Relaxed structures from a DFT study of gaseous Ti(SH)4; name: tetrakis(sulfanyl)titanium

They can include metastable forms and fragments. An ion may have rearranged or come apart. Learned potentials proposed many of the starting structures.

The neutral form of Ti(SH)4 (4 H, 4 S and 1 Ti atoms, singlet), relaxed in ωB97X-D3(BJ):
9
pbc="F F F"
Ti 0.009 0.002 -0.001
S -1.572 1.608 0.059
H -0.639 2.465 0.515
S -0.838 -1.79 -1.076
H -1.679 -1.975 -0.041
S 1.848 0.696 -1.107
H 1.051 1.096 -2.116
S 0.593 -0.506 2.118
H 1.227 -1.597 1.648

The cation of Ti(SH)4 (4 H, 4 S and 1 Ti atoms, charge +1, doublet), relaxed in ωB97X-D3(BJ):
9
pbc="F F F"
Ti -0.005 -0.104 0.044
S -1.14 1.894 -0.253
H -0.531 2.497 0.788
S -0.919 -1.736 -1.133
H -1.215 -2.42 -0.009
S 1.508 1.181 -1.151
H 0.934 0.909 -2.34
S 0.682 -0.442 2.118
H 0.686 -1.779 1.934

The anion of Ti(SH)4 (4 H, 4 S and 1 Ti atoms, charge -1, doublet), relaxed in ωB97X-D3(BJ):
9
pbc="F F F"
Ti 0 0.003 -0.001
S -1.549 1.743 0.351
H -0.673 2.591 0.912
S -1.206 -1.711 -1.076
H -0.187 -2.583 -1.121
S 1.82 0.745 -1.299
H 1.085 1.137 -2.35
S 0.936 -0.769 2.018
H -0.226 -1.155 2.566
